Relaxed structures: R-3m PdCoO2(01-12) on Im-3m W(110)

4 cells of PdCoO2(01-12) on 10 of W(110), with [2-201] along [3-31]; the film is strained by +2.1% and +0.0% in the plane and −0.8% along its normal. The learned potential PET-MAD placed the film on the substrate, for up to three pairs of terminations. DFT then relaxed up to 6 Å on each side of the interface, with the rest of the substrate held and the rest of the film rigid, and the same atoms of each slab alone.

The interface (20 Co, 40 O, 20 Pd and 60 W atoms), relaxed in r2SCAN+rVV10:
140
Lattice="-4.5594 5.1584 0 -9.1188 -5.1584 0 0 0 38.4" pbc="T T F"
W -8.206 -3.866 7.604
W -11.854 -1.287 7.604
W -9.118 -1.287 7.604
W -6.382 -1.287 7.604
W -3.647 -1.287 7.604
W -10.03 1.292 7.604
W -7.294 1.292 7.604
W -4.559 1.292 7.604
W -1.823 1.292 7.604
W -5.47 3.871 7.604
W -9.118 -5.157 9.755
W -10.03 -2.578 9.755
W -7.294 -2.578 9.755
W -4.558 -2.578 9.755
W -10.941 0.001 9.755
W -8.206 0.001 9.755
W -5.47 0.001 9.755
W -2.734 0.001 9.755
W -6.382 2.58 9.755
W -3.646 2.58 9.755
W -8.207 -3.869 11.982
W -11.854 -1.29 11.982
W -9.119 -1.29 11.982
W -6.383 -1.29 11.982
W -3.647 -1.29 11.982
W -10.031 1.29 11.982
W -7.295 1.29 11.982
W -4.559 1.29 11.982
W -1.824 1.29 11.982
W -5.471 3.869 11.982
W -9.119 -5.157 14.218
W -10.025 -2.576 14.21
W -7.288 -2.581 14.216
W -4.56 -2.571 14.224
W -10.941 0.005 14.214
W -8.2 0.002 14.213
W -5.466 0.003 14.215
W -2.736 0.008 14.22
W -6.385 2.585 14.218
W -3.647 2.584 14.216
W -11.848 -1.297 16.442
W -9.113 -1.294 16.429
W -7.296 1.296 16.434
W -8.202 -3.862 16.461
W -6.391 -1.28 16.465
W -3.663 -1.281 16.466
W -10.021 1.288 16.453
W -4.577 1.293 16.452
W -1.833 1.289 16.454
W -5.477 3.885 16.462
W -4.594 -2.496 18.63
W -10.99 0.035 18.61
W -6.423 2.577 18.646
W -3.699 2.614 18.644
W -9.98 -2.563 18.66
W -7.268 -2.544 18.672
W -13.631 0.011 18.662
W -8.19 -0.028 18.669
W -5.503 0.072 18.702
W -2.728 0.13 18.678
O -7.757 2.812 20.323
O -8.898 0.334 20.5
O -10.129 -2.202 20.599
O -2.155 0.324 20.576
Co -8.437 -1.434 20.949
Co -7.219 1.096 20.919
Co -6.142 3.736 20.946
Co -9.636 -3.972 20.956
Pd -4.999 -1.406 21.044
Pd -11.923 -1.349 20.98
Pd -10.72 1.213 20.991
Pd -3.912 1.169 21.04
O -7.986 -3.18 21.473
O -6.811 -0.633 21.522
O -5.669 1.995 21.505
O -4.576 4.601 21.471
O -8.894 -1.22 22.848
O -7.749 1.356 22.816
O -6.625 3.93 22.842
O -10.042 -3.796 22.878
Co -8.401 -2.983 23.334
Pd -10.672 -0.405 23.344
Co -7.258 -0.409 23.337
Co -6.121 2.174 23.334
Co -4.988 4.76 23.337
Pd -3.829 -0.419 23.365
Pd -9.52 2.162 23.352
Pd -2.698 2.176 23.352
O -6.751 -2.175 23.832
O -12.46 0.408 23.828
O -5.616 0.407 23.832
O -4.483 2.992 23.828
O -8.817 -2.8 25.165
O -7.68 -0.219 25.168
O -0.84 -0.224 25.165
O -6.541 2.357 25.166
Co -8.318 -4.565 25.661
Pd -10.6 -1.988 25.662
Co -7.178 -1.986 25.661
Pd -3.76 -1.988 25.662
Pd -9.46 0.591 25.662
Co -6.038 0.593 25.661
Pd -2.621 0.591 25.662
Co -4.898 3.172 25.661
O -6.683 -3.75 26.166
O -12.382 -1.171 26.166
O -5.543 -1.171 26.166
O -4.403 1.409 26.166
O -8.735 -4.381 27.493
O -7.596 -1.801 27.493
O -6.456 0.778 27.493
O -5.316 3.357 27.493
Pd -10.515 -3.564 27.968
Co -7.102 -3.564 28.003
Co -12.802 -0.984 28.003
Pd -9.376 -0.985 27.968
Co -5.962 -0.984 28.003
Pd -2.537 -0.985 27.968
Pd -8.236 1.594 27.968
Co -4.823 1.595 28.003
O -5.462 -2.749 28.474
O -11.161 -0.17 28.474
O -4.322 -0.17 28.474
O -3.183 2.41 28.474
O -7.48 -3.395 29.879
O -6.34 -0.816 29.879
O -5.2 1.763 29.879
O -4.06 4.343 29.879
Pd -9.318 -2.551 30.251
Co -5.761 -2.617 30.279
Co -11.46 -0.037 30.279
Pd -8.178 0.028 30.251
Co -4.621 -0.037 30.279
Pd -1.339 0.028 30.251
Co -3.481 2.542 30.279
Pd -7.038 2.608 30.251
O -11.054 -1.761 30.786
O -4.215 -1.761 30.786
O -9.914 0.818 30.786
O -3.075 0.818 30.786

The strained slab of R-3m PdCoO2(01-12) alone (20 Co, 40 O and 20 Pd atoms), relaxed in r2SCAN+rVV10:
80
Lattice="-4.5594 5.1584 0 -9.1188 -5.1584 0 0 0 24" pbc="T T F"
O -10.114 -2.212 6.891
O -8.974 0.367 6.891
O -2.135 0.367 6.891
O -7.834 2.947 6.891
Co -9.7 -3.938 7.391
Pd -11.85 -1.421 7.415
Co -8.56 -1.359 7.391
Pd -5.011 -1.421 7.415
Pd -10.71 1.158 7.415
Co -7.42 1.22 7.391
Pd -3.871 1.158 7.415
Co -6.28 3.8 7.391
O -7.985 -3.157 7.808
O -6.845 -0.578 7.808
O -5.705 2.001 7.808
O -4.566 4.58 7.808
O -10.012 -3.801 9.197
O -8.872 -1.222 9.197
O -7.732 1.357 9.197
O -6.592 3.937 9.197
Co -8.369 -2.988 9.66
Pd -10.651 -0.409 9.691
Co -7.229 -0.409 9.66
Pd -3.812 -0.409 9.691
Pd -9.511 2.17 9.691
Co -6.089 2.17 9.66
Pd -2.672 2.17 9.691
Co -4.949 4.749 9.66
O -6.729 -2.174 10.164
O -12.428 0.405 10.164
O -5.589 0.405 10.164
O -4.449 2.984 10.164
O -8.786 -2.804 11.503
O -7.646 -0.225 11.503
O -0.807 -0.225 11.503
O -6.506 2.354 11.503
Co -8.286 -4.568 11.997
Pd -10.568 -1.991 11.998
Co -7.146 -1.989 11.997
Pd -3.729 -1.991 11.998
Pd -9.428 0.588 11.998
Co -6.006 0.59 11.997
Pd -2.589 0.588 11.998
Co -4.866 3.169 11.997
O -6.651 -3.753 12.502
O -12.35 -1.174 12.502
O -5.511 -1.174 12.502
O -4.371 1.405 12.502
O -8.704 -4.384 13.829
O -7.564 -1.805 13.829
O -6.424 0.775 13.829
O -5.284 3.354 13.829
Pd -10.484 -3.567 14.304
Co -7.071 -3.567 14.339
Co -12.77 -0.988 14.339
Pd -9.344 -0.988 14.304
Co -5.931 -0.988 14.339
Pd -2.505 -0.988 14.304
Pd -8.204 1.591 14.304
Co -4.791 1.592 14.339
O -5.431 -2.752 14.81
O -11.13 -0.173 14.81
O -4.291 -0.173 14.81
O -3.151 2.406 14.81
O -7.448 -3.398 16.215
O -6.308 -0.819 16.215
O -5.169 1.76 16.215
O -4.029 4.339 16.215
Pd -9.286 -2.554 16.587
Co -5.729 -2.62 16.615
Co -11.428 -0.041 16.615
Pd -8.147 0.025 16.587
Co -4.589 -0.041 16.615
Pd -1.308 0.025 16.587
Co -3.45 2.539 16.615
Pd -7.007 2.604 16.587
O -11.022 -1.765 17.122
O -4.183 -1.765 17.122
O -9.882 0.815 17.122
O -3.043 0.815 17.122
